Relaxed structures from a DFT study of interstitial H near the interface of orthorhombic Hf0.5Zr0.5O2(100) on amorphous SiO2

They can include metastable forms and reference structures, such as a clean host or a free molecule. Learned potentials proposed many of the starting structures, and made any amorphous part.

A periodic cell (HHf25O174Si37Zr25, charge -1), relaxed in r2SCAN:
262
Lattice="11.3069 0 0 0.0483 11.343 0 0 0 25.8547" pbc="T T T"
O 9.683 7.968 0.005
O 11.185 10.244 0.015
O 2.88 5.99 0.15
O 6.729 1.045 0.153
O 4.95 7.626 0.217
O 7.266 8.823 0.241
O 9.305 1.867 0.273
O 0.35 6.767 0.306
O 4.877 4.103 0.391
O 2.442 10.9 0.365
Zr 2.406 1.827 0.961
Zr 9.11 4.103 0.951
Hf 1.096 4.968 0.973
Hf 3.554 9.287 1.064
Zr 11.286 8.588 1.193
Zr 4.648 5.821 1.301
Zr 6.832 10.673 1.28
Hf 10.46 0.593 1.431
Hf 5.904 2.764 1.359
Hf 8.222 7.378 1.403
O 8.799 10.723 1.722
O 4.24 1.585 1.769
O 10.914 3.666 1.822
O 6.597 6.172 1.856
O 1.863 8.415 1.856
O 0.93 1.074 2.449
O 7.684 3.297 2.421
O 2.02 3.389 2.443
O 5.303 10.064 2.393
O 3.177 5.56 2.638
O 8.887 5.585 2.585
O 4.158 7.885 2.645
O 9.905 7.903 2.558
O 6.466 1.009 2.73
O 11.04 10.218 2.666
O 0.683 6.095 2.924
O 7.476 8.666 2.94
O 5.28 4.02 2.994
O 3 10.716 3.017
O 9.781 1.592 3.099
Zr 4.585 0.499 3.621
Zr 0.25 2.838 3.635
Zr 2.418 7.312 3.613
Zr 7.07 5.086 3.679
Zr 9.275 9.684 3.725
Hf 7.945 1.786 4.017
Hf 3.422 4.069 4.017
Hf 10.284 6.252 4.033
Hf 5.651 8.572 3.953
Hf 1.241 10.891 3.985
O 3.488 1.982 4.456
O 10.304 4.189 4.521
O 5.828 6.513 4.456
O 1.259 8.799 4.463
O 8.043 11.066 4.478
O 0.524 1.282 5.032
O 9.563 8.062 5.045
O 5.055 10.321 5.018
O 7.292 3.515 5.05
O 2.773 5.814 5.111
O 1.681 3.564 5.234
O 3.953 8.077 5.241
O 10.698 10.384 5.236
O 6.157 1.275 5.322
O 8.477 5.782 5.261
O 4.684 4.259 5.705
O 0.213 6.501 5.675
O 6.946 8.781 5.655
O 2.463 11.074 5.715
O 9.153 1.944 5.75
Zr 0.098 8.588 6.224
Zr 2.269 1.799 6.293
Zr 4.577 6.361 6.286
Zr 6.822 10.863 6.27
Zr 9.123 3.978 6.389
Hf 5.819 2.869 6.646
Hf 8.123 7.416 6.605
Hf 3.632 9.666 6.611
Hf 10.316 0.56 6.707
Hf 1.398 5.164 6.667
O 11.002 4.073 7.145
O 6.423 6.245 7.113
O 1.983 8.441 7.066
O 8.672 10.731 7.076
O 4.114 1.723 7.173
O 0.779 1.154 7.632
O 9.883 7.942 7.63
O 5.377 10.25 7.649
O 7.506 3.487 7.693
O 3.172 5.662 7.711
O 11.237 10.024 7.705
O 1.997 3.407 7.943
O 8.776 5.673 7.883
O 4.307 7.993 7.869
O 6.53 1.153 7.982
O 9.644 2.213 8.3
O 0.761 6.294 8.348
O 7.508 8.589 8.32
O 5.202 3.949 8.434
O 3.025 10.813 8.372
H 10.062 0.208 8.599
Zr 9.314 9.815 8.841
Zr 6.923 5.242 8.915
Zr 2.513 7.464 8.882
Zr 4.719 0.652 8.958
Zr 0.162 2.968 8.956
Hf 1.162 10.878 9.136
Hf 10.207 6.478 9.187
Hf 5.727 8.731 9.284
Hf 7.897 1.979 9.359
Hf 3.414 4.072 9.362
O 5.685 6.635 9.693
O 1.244 8.798 9.664
O 10.36 4.45 9.878
O 3.496 1.984 9.975
O 8.29 11.341 9.989
O 0.558 1.275 10.127
O 9.612 8.209 10.24
O 2.724 5.862 10.276
O 5.158 10.493 10.253
O 7.298 3.744 10.423
O 8.407 6.025 10.415
O 10.758 10.379 10.403
O 6.155 1.507 10.65
O 3.903 8.245 10.566
O 1.604 3.583 10.655
O 11.325 6.607 11.034
O 7.015 8.992 10.965
O 9.177 2.259 11.128
O 4.653 4.326 11.071
O 2.255 10.89 11.12
Zr 2.162 1.591 11.516
Zr 9.05 4.331 11.501
Zr 4.457 6.447 11.465
Zr 0.162 8.693 11.463
Hf 10.004 0.457 11.654
Zr 6.759 11.009 11.679
Hf 8.252 7.615 11.833
Hf 1.229 5.307 11.861
Hf 5.901 3.089 12.131
O 6.397 6.424 12.166
O 1.859 8.275 12.322
Hf 3.372 9.559 12.285
O 10.861 4.04 12.546
O 0.262 1.525 12.636
O 8.477 11.173 12.605
O 3.006 5.843 12.853
O 9.901 8.238 12.9
O 3.479 1.051 12.966
O 8.792 5.862 13.008
O 10.985 10.394 12.964
O 5.171 10.435 13.091
O 6.096 1.315 13.166
O 7.455 3.857 13.245
O 4.627 7.789 13.203
O 1.89 3.321 13.291
Si 0.278 2.916 13.432
O 7.308 8.341 13.545
O 4.539 3.47 13.613
Si 6.123 7.293 13.577
Si 4.794 0.547 13.785
O 0.793 5.908 13.79
Si 10.347 9.34 14.025
Si 7.822 5.204 14.152
O 2.726 9.922 14.17
Si 2.274 6.17 14.335
Si 3.157 3.556 14.401
O 6.504 6.078 14.632
O 0.318 8.779 14.832
O 11.045 2.728 14.896
O 9.216 9.648 15.146
O 2.876 4.931 15.199
O 2.546 7.491 15.2
Si 1.896 8.982 15.167
O 4.749 0.699 15.417
O 2.849 2.391 15.495
O 8.702 5.008 15.494
O 0.369 0.313 15.98
Si 11.071 1.787 16.204
Si 4.093 1.857 16.372
O 5.054 3.173 16.547
O 9.536 7.378 16.452
O 9.518 1.591 16.61
Si 9.233 8.969 16.629
Si 9.42 5.79 16.726
O 1.816 9.585 16.696
O 10.813 5.027 17.061
Si 0.57 10.512 17.145
O 0.551 2.639 17.333
O 7.5 3.093 17.328
O 7.805 9.161 17.432
O 10.473 9.7 17.404
Si 6.038 3.597 17.756
O 3.669 1.418 17.883
Si 8.701 2.184 17.865
Si 11.09 3.824 18.126
O 8.639 5.593 18.113
O 6.095 5.174 18.153
O 0.882 11.34 18.507
O 8.075 0.952 18.686
O 9.737 3.112 18.714
Si 7.088 8.925 18.896
Si 7.34 5.821 19.008
O 5.564 2.76 19.057
O 5.472 9.072 19.181
Si 4.255 1.859 19.349
O 0.68 4.342 19.338
O 7.316 7.391 19.309
O 1.304 6.913 19.694
O 7.805 9.962 19.909
Si 8.452 0.07 19.982
Si 0.325 10.959 19.975
O 4.716 0.539 20.135
O 0.558 9.381 20.082
O 10.076 11.264 20.087
O 3.298 2.665 20.399
O 7.475 5.06 20.42
Si 1.177 5.446 20.375
O 3.093 8.754 20.425
Si 1.56 8.248 20.584
Si 4.704 8.804 20.61
O 2.64 5.102 20.933
O 0.995 0.451 21.137
O 5.087 4.362 21.216
O 7.977 0.881 21.269
O 5.2 7.446 21.343
Si 3.574 3.907 21.444
Si 4.695 0.169 21.717
Si 6.593 4.617 21.697
O 0.184 5.534 21.654
O 5.095 9.946 21.697
O 1.077 7.946 22.105
O 7.237 3.259 22.264
O 3.264 0.408 22.364
Si 7.24 1.663 22.437
O 5.74 1.077 22.55
Si 1.695 0.654 22.565
O 6.519 5.775 22.828
Si 0.459 6.62 22.835
Si 5.471 7.016 22.889
O 3.38 3.666 23.038
O 1.399 2.135 23.147
O 4.096 6.654 23.637
O 10.406 6.762 23.684
O 6.169 8.218 23.739
O 1.229 10.915 23.665
O 8.091 1.386 23.785
O 1.627 6.192 23.845
Si 2.509 2.844 24.144
Si 2.837 6.927 24.661
O 3.304 1.713 24.959
O 2.677 8.461 25.139
Si 7.922 1.888 25.289
Si 10.195 6.426 25.277
Si 5.88 8.663 25.252
Si 1.135 11.082 25.257
O 1.871 3.573 25.495
O 10.69 4.783 25.527
O 7.431 3.391 25.634
O 5.206 10.088 25.628
O 0.586 1.208 25.773
O 8.641 5.879 25.813

A periodic cell (HHf25O174Si37Zr25, charge +1), relaxed in HSE06:
262
Lattice="11.3069 0 0 0.0483 11.343 0 0 0 25.8547" pbc="T T T"
O 9.691 7.971 0.003
O 11.199 10.255 0.045
O 6.747 1.059 0.18
O 2.88 5.994 0.157
O 4.958 7.644 0.227
O 9.313 1.881 0.284
O 0.343 6.765 0.314
O 7.271 8.837 0.254
O 4.899 4.12 0.424
O 2.452 10.915 0.365
Zr 2.427 1.822 0.939
Zr 9.12 4.11 0.947
Hf 1.096 4.956 0.93
Hf 3.56 9.285 1.037
Zr 11.299 8.584 1.178
Zr 4.652 5.84 1.282
Zr 6.84 10.68 1.268
Hf 10.469 0.596 1.428
Hf 5.926 2.772 1.371
Hf 8.234 7.383 1.39
O 8.796 10.737 1.75
O 4.255 1.6 1.781
O 10.915 3.701 1.842
O 6.594 6.192 1.873
O 1.859 8.455 1.887
O 0.94 1.082 2.445
O 7.703 3.32 2.444
O 2.027 3.401 2.44
O 5.338 10.087 2.405
O 9.916 7.918 2.546
O 8.895 5.602 2.586
O 4.161 7.919 2.648
O 3.237 5.579 2.664
O 11.034 10.219 2.679
O 6.494 1.02 2.759
O 0.722 6.137 2.935
O 5.313 4.016 3.025
O 7.498 8.68 2.956
O 3.033 10.735 3.012
O 9.804 1.621 3.113
Zr 4.606 0.503 3.6
Zr 0.27 2.845 3.598
Zr 7.064 5.11 3.647
Zr 2.429 7.315 3.595
Zr 9.265 9.682 3.696
Hf 5.655 8.587 3.948
Hf 1.278 10.86 3.947
Hf 7.965 1.811 4.029
Hf 3.445 4.067 4.014
Hf 10.315 6.294 3.999
O 3.522 1.981 4.46
O 10.362 4.242 4.531
O 5.846 6.534 4.474
O 1.276 8.781 4.502
O 8.145 11.108 4.542
O 0.529 1.26 4.993
O 9.588 8.089 5.043
O 5.079 10.343 5.019
O 7.326 3.561 5.084
O 2.767 5.811 5.119
O 1.692 3.539 5.234
O 8.486 5.829 5.212
O 10.743 10.351 5.248
O 3.966 8.076 5.257
O 6.229 1.292 5.36
O 4.705 4.262 5.72
O 0.193 6.528 5.716
O 6.985 8.829 5.654
O 2.482 11.086 5.7
O 9.206 2.035 5.793
Zr 2.321 1.786 6.264
Zr 9.126 4.101 6.288
Zr 4.59 6.344 6.272
Zr 0.094 8.61 6.257
Zr 6.869 10.876 6.283
Hf 10.407 0.591 6.506
Hf 1.389 5.142 6.639
Hf 8.137 7.432 6.571
Hf 3.661 9.674 6.588
Hf 5.882 2.882 6.667
O 6.441 6.249 7.11
O 1.927 8.575 7.132
O 4.139 1.768 7.177
O 10.954 3.976 7.196
O 8.686 10.864 7.176
O 0.797 1.185 7.563
O 9.899 7.979 7.636
O 5.4 10.251 7.642
O 3.162 5.686 7.689
O 7.676 3.423 7.766
O 8.79 5.709 7.83
O 11.029 10.252 7.821
O 2.036 3.433 7.931
O 4.274 8 7.862
O 6.493 1.181 8.012
O 0.769 6.272 8.334
O 7.52 8.596 8.303
O 3.057 10.851 8.344
O 5.282 3.977 8.427
O 9.774 1.709 8.496
Zr 4.704 0.649 8.944
Zr 6.961 5.258 8.908
Zr 2.506 7.451 8.876
Zr 9.203 9.745 8.874
Zr 0.296 2.998 8.963
H 10.115 1.045 9.106
Hf 1.225 10.836 9.135
Hf 10.223 6.442 9.176
Hf 5.7 8.729 9.277
Hf 7.79 1.981 9.432
Hf 3.471 4.076 9.354
O 1.204 8.799 9.642
O 5.712 6.634 9.681
O 10.327 4.374 9.829
O 3.523 1.995 9.979
O 8.313 11.333 9.982
O 0.624 1.265 10.052
O 9.611 8.187 10.222
O 5.165 10.495 10.235
O 2.744 5.858 10.253
O 8.431 5.997 10.391
O 10.699 10.441 10.362
O 7.274 3.762 10.453
O 3.895 8.23 10.533
O 1.616 3.586 10.606
O 6.168 1.49 10.658
O 7.037 8.997 10.914
O 11.323 6.591 11.002
O 4.655 4.334 11.065
O 2.255 10.88 11.104
O 9.132 2.239 11.156
Zr 4.456 6.441 11.447
Zr 0.12 8.706 11.438
Zr 2.169 1.57 11.507
Zr 9.046 4.309 11.504
Hf 9.938 0.427 11.719
Zr 6.712 10.972 11.697
Hf 8.236 7.589 11.825
Hf 1.234 5.313 11.862
O 6.383 6.424 12.148
Hf 5.89 3.096 12.17
O 1.81 8.269 12.266
Hf 3.34 9.527 12.314
O 10.87 4.026 12.508
O 0.264 1.518 12.573
O 8.413 11.138 12.625
O 3.009 5.856 12.838
O 9.891 8.213 12.869
O 3.455 1.033 12.954
O 8.774 5.843 12.984
O 10.943 10.358 12.953
O 6.063 1.302 13.149
O 5.145 10.433 13.078
O 4.618 7.795 13.161
O 1.886 3.307 13.266
O 7.447 3.858 13.253
Si 0.275 2.895 13.403
O 7.284 8.35 13.494
O 4.515 3.462 13.6
Si 6.109 7.297 13.558
Si 4.767 0.543 13.788
O 0.8 5.896 13.766
Si 10.326 9.291 14.029
Si 7.814 5.208 14.157
O 2.691 9.89 14.164
Si 2.273 6.16 14.329
Si 3.14 3.538 14.403
O 6.494 6.092 14.609
O 11.017 2.676 14.845
O 0.307 8.737 14.806
O 9.194 9.597 15.134
O 2.864 4.918 15.182
O 2.541 7.48 15.189
Si 1.869 8.96 15.183
O 4.725 0.687 15.409
O 2.843 2.374 15.483
O 8.689 5.024 15.49
O 0.339 0.3 15.974
Si 11.04 1.774 16.188
Si 4.078 1.844 16.381
O 5.04 3.154 16.544
O 9.519 7.367 16.468
O 9.489 1.59 16.583
Si 9.206 8.952 16.639
Si 9.403 5.784 16.745
O 1.778 9.577 16.692
O 10.794 5.021 17.059
Si 0.536 10.511 17.149
O 0.528 2.643 17.289
O 7.477 3.059 17.332
O 7.783 9.151 17.432
O 10.447 9.695 17.387
Si 6.022 3.574 17.762
O 3.651 1.398 17.88
Si 8.689 2.163 17.86
Si 11.074 3.811 18.115
O 8.615 5.568 18.118
O 6.081 5.148 18.158
O 0.789 0.001 18.503
O 8.101 0.922 18.691
O 9.728 3.092 18.694
Si 7.071 8.911 18.9
Si 7.32 5.804 19.015
O 5.54 2.735 19.052
O 5.458 9.052 19.185
Si 4.233 1.838 19.348
O 0.66 4.312 19.333
O 7.302 7.376 19.296
O 1.271 6.879 19.681
O 7.784 9.949 19.911
Si 8.452 0.045 19.995
O 0.576 9.357 20.038
Si 0.315 10.93 19.977
O 4.686 0.522 20.138
O 10.069 11.206 20.129
O 3.281 2.649 20.393
O 7.453 5.055 20.431
Si 1.159 5.417 20.366
O 3.086 8.691 20.413
Si 1.548 8.213 20.558
Si 4.688 8.778 20.607
O 2.628 5.084 20.912
O 0.999 0.407 21.139
O 5.072 4.342 21.227
O 7.987 0.873 21.274
Si 3.558 3.893 21.427
O 5.203 7.435 21.356
Si 4.681 0.149 21.716
Si 6.577 4.601 21.704
O 0.188 5.504 21.663
O 5.051 9.924 21.698
O 1.052 7.931 22.08
O 7.217 3.242 22.27
O 3.263 0.412 22.386
Si 7.234 1.648 22.433
O 5.746 1.037 22.543
Si 1.69 0.627 22.562
O 6.5 5.754 22.843
Si 0.452 6.612 22.82
Si 5.475 7.009 22.893
O 3.344 3.657 23.022
O 1.38 2.1 23.161
O 4.101 6.675 23.662
O 10.404 6.75 23.683
O 6.186 8.205 23.75
O 1.228 10.896 23.676
O 8.08 1.389 23.796
O 1.617 6.217 23.854
Si 2.493 2.829 24.123
Si 2.833 6.932 24.66
O 3.304 1.728 24.968
O 2.671 8.457 25.171
Si 5.894 8.668 25.247
Si 7.933 1.896 25.291
Si 10.196 6.429 25.269
Si 1.142 11.088 25.258
O 1.865 3.562 25.487
O 10.684 4.783 25.53
O 5.223 10.091 25.638
O 7.446 3.395 25.664
O 0.595 1.209 25.786
O 8.651 5.883 25.828

A periodic cell (HHf25O174Si37Zr25, charge +1), relaxed in HSE06:
262
Lattice="11.3069 0 0 0.0483 11.343 0 0 0 25.8547" pbc="T T T"
O 9.688 7.974 0.018
O 11.198 10.251 0.053
O 6.745 1.055 0.182
O 2.88 5.996 0.16
O 4.956 7.642 0.231
O 9.311 1.88 0.29
O 0.342 6.769 0.323
O 7.268 8.838 0.26
O 4.895 4.122 0.421
O 2.449 10.914 0.381
Hf 1.092 4.961 0.944
Zr 2.416 1.825 0.954
Zr 9.116 4.112 0.951
Hf 3.556 9.279 1.041
Zr 11.294 8.585 1.194
Zr 4.646 5.837 1.289
Zr 6.833 10.679 1.28
Hf 10.46 0.594 1.439
Hf 5.916 2.77 1.369
Hf 8.227 7.386 1.4
O 4.241 1.607 1.795
O 8.793 10.736 1.755
O 10.91 3.706 1.853
O 6.587 6.194 1.877
O 1.858 8.448 1.89
O 7.69 3.319 2.441
O 5.319 10.086 2.409
O 0.926 1.087 2.473
O 2.017 3.399 2.452
O 8.886 5.602 2.591
O 9.908 7.921 2.559
O 3.216 5.577 2.662
O 4.155 7.909 2.652
O 11.034 10.22 2.69
O 6.477 1.018 2.751
O 0.712 6.141 2.941
O 5.298 4.022 3.021
O 7.488 8.682 2.96
O 3.012 10.744 3.045
O 9.794 1.622 3.114
Zr 4.587 0.505 3.608
Zr 0.259 2.841 3.614
Zr 7.053 5.107 3.648
Zr 2.423 7.313 3.601
Zr 9.271 9.685 3.712
Hf 5.646 8.581 3.948
Hf 7.95 1.81 4.017
Hf 3.429 4.067 4.016
Hf 10.306 6.291 4.008
Hf 1.253 10.883 3.984
O 3.505 1.98 4.481
O 10.348 4.236 4.535
O 5.833 6.528 4.479
O 1.267 8.79 4.502
O 8.107 11.098 4.519
O 5.072 10.338 5.026
O 0.513 1.281 5.052
O 7.306 3.556 5.074
O 2.761 5.81 5.124
O 9.582 8.084 5.05
O 1.684 3.545 5.241
O 8.477 5.816 5.217
O 6.201 1.291 5.345
O 3.957 8.078 5.262
O 10.721 10.373 5.263
O 4.689 4.258 5.721
O 0.194 6.522 5.715
O 6.971 8.813 5.655
O 2.471 11.084 5.732
O 9.175 2.02 5.767
Zr 0.107 8.617 6.234
Zr 6.861 10.869 6.241
Zr 2.305 1.794 6.285
Zr 9.12 4.08 6.285
Zr 4.571 6.342 6.274
Hf 10.365 0.624 6.608
Hf 8.116 7.411 6.569
Hf 3.66 9.672 6.606
Hf 5.858 2.882 6.657
Hf 1.372 5.13 6.658
O 6.425 6.234 7.109
O 1.938 8.546 7.131
O 4.138 1.75 7.19
O 10.943 3.982 7.192
O 8.688 10.8 7.153
O 0.819 1.142 7.636
O 9.909 7.945 7.625
O 7.634 3.445 7.741
O 3.15 5.665 7.701
O 5.422 10.245 7.652
O 8.775 5.694 7.837
O 11.082 10.202 7.797
O 1.988 3.397 7.946
O 4.274 7.986 7.869
O 6.532 1.166 7.999
O 0.765 6.274 8.347
O 7.53 8.544 8.315
O 9.756 1.737 8.442
O 5.258 3.963 8.428
O 3.064 10.83 8.378
Zr 9.314 9.631 8.796
Zr 6.941 5.25 8.908
Zr 2.5 7.447 8.88
Zr 4.718 0.659 8.95
Zr 0.18 2.882 8.956
H 7.362 11.143 8.992
Hf 10.22 6.386 9.181
Hf 1.224 10.851 9.16
Hf 7.928 2.043 9.342
Hf 3.431 4.06 9.345
Hf 5.705 8.706 9.286
O 5.701 6.618 9.685
O 1.197 8.806 9.652
O 8.012 11.159 9.71
O 10.307 4.346 9.83
O 3.528 1.977 9.982
O 0.59 1.22 10.182
O 9.617 8.141 10.217
O 5.176 10.492 10.234
O 2.741 5.842 10.26
O 10.622 10.425 10.33
O 7.316 3.743 10.428
O 8.427 5.976 10.409
O 3.89 8.214 10.541
O 6.218 1.483 10.646
O 1.615 3.554 10.629
O 11.323 6.56 11.013
O 6.98 8.941 10.953
O 9.176 2.185 11.106
O 4.664 4.309 11.056
O 2.265 10.876 11.137
Zr 4.466 6.418 11.448
Zr 0.113 8.672 11.434
Zr 2.213 1.591 11.534
Zr 9.052 4.294 11.519
Hf 10.176 0.488 11.707
Zr 6.689 10.963 11.701
Hf 8.226 7.576 11.829
Hf 1.256 5.287 11.862
Hf 5.919 3.062 12.131
O 6.389 6.394 12.158
O 1.798 8.251 12.274
Hf 3.338 9.501 12.323
O 8.507 11.14 12.329
O 10.885 3.995 12.516
O 0.368 1.523 12.703
O 3.018 5.857 12.837
O 9.886 8.22 12.866
O 3.499 1.063 12.969
O 8.79 5.831 12.99
O 10.983 10.349 12.958
O 5.139 10.422 13.099
O 6.106 1.271 13.158
O 7.483 3.833 13.227
O 4.627 7.774 13.169
O 1.936 3.353 13.285
Si 0.334 2.94 13.467
O 7.292 8.317 13.523
O 4.574 3.459 13.6
Si 6.113 7.265 13.57
Si 4.794 0.54 13.806
O 0.819 5.858 13.784
Si 10.337 9.287 14.026
Si 7.828 5.184 14.153
O 2.682 9.885 14.164
Si 2.291 6.155 14.335
Si 3.206 3.557 14.409
O 6.499 6.05 14.611
O 0.302 8.722 14.816
O 11.06 2.741 14.904
O 9.199 9.616 15.121
O 2.936 4.938 15.188
O 2.54 7.479 15.194
Si 1.865 8.956 15.188
O 4.747 0.689 15.425
O 2.873 2.39 15.48
O 8.705 5.012 15.488
O 0.352 0.325 15.989
Si 11.064 1.8 16.221
Si 4.095 1.85 16.39
O 9.514 7.374 16.453
O 9.507 1.617 16.598
O 5.056 3.16 16.55
Si 9.206 8.961 16.628
Si 9.407 5.79 16.741
O 1.774 9.582 16.692
O 10.799 5.033 17.073
Si 0.538 10.521 17.153
O 0.545 2.653 17.338
O 7.486 3.078 17.343
O 7.783 9.161 17.423
O 10.444 9.706 17.378
Si 6.028 3.587 17.772
O 3.656 1.411 17.887
Si 8.698 2.183 17.873
Si 11.079 3.83 18.139
O 8.613 5.584 18.111
O 6.081 5.162 18.163
O 0.795 -0.001 18.513
O 8.107 0.94 18.695
O 9.73 3.114 18.715
Si 7.073 8.924 18.895
Si 7.321 5.819 19.015
O 5.543 2.749 19.06
O 5.461 9.066 19.187
O 7.305 7.391 19.295
Si 4.236 1.853 19.357
O 0.664 4.335 19.354
O 1.289 6.895 19.698
O 7.789 9.962 19.903
Si 8.454 0.058 19.997
Si 0.317 10.938 19.988
O 4.687 0.535 20.145
O 0.571 9.365 20.057
O 10.072 11.222 20.131
O 3.283 2.663 20.401
O 7.455 5.069 20.43
Si 1.166 5.436 20.386
O 3.09 8.719 20.426
Si 1.556 8.23 20.576
Si 4.694 8.795 20.613
O 2.63 5.096 20.94
O 0.999 0.416 21.151
O 5.076 4.349 21.238
O 7.984 0.878 21.279
Si 3.562 3.901 21.443
O 5.203 7.448 21.358
Si 4.685 0.163 21.724
Si 6.582 4.613 21.706
O 0.184 5.526 21.673
O 5.066 9.939 21.702
O 1.062 7.946 22.099
O 7.229 3.255 22.269
O 3.265 0.416 22.394
Si 7.237 1.66 22.436
O 5.746 1.058 22.548
Si 1.692 0.634 22.575
O 6.505 5.767 22.843
Si 0.452 6.627 22.834
Si 5.475 7.018 22.895
O 3.351 3.657 23.038
O 1.383 2.106 23.174
O 4.101 6.677 23.661
O 10.404 6.764 23.696
O 1.232 10.902 23.688
O 8.081 1.395 23.798
O 6.182 8.213 23.754
O 1.616 6.219 23.862
Si 2.495 2.833 24.139
Si 2.835 6.934 24.664
O 3.301 1.73 24.985
O 2.673 8.46 25.172
Si 7.931 1.895 25.296
Si 10.194 6.433 25.279
Si 5.891 8.669 25.254
Si 1.141 11.086 25.271
O 1.862 3.564 25.501
O 10.682 4.787 25.539
O 5.219 10.091 25.646
O 7.442 3.394 25.666
O 0.591 1.206 25.803
O 8.648 5.886 25.834
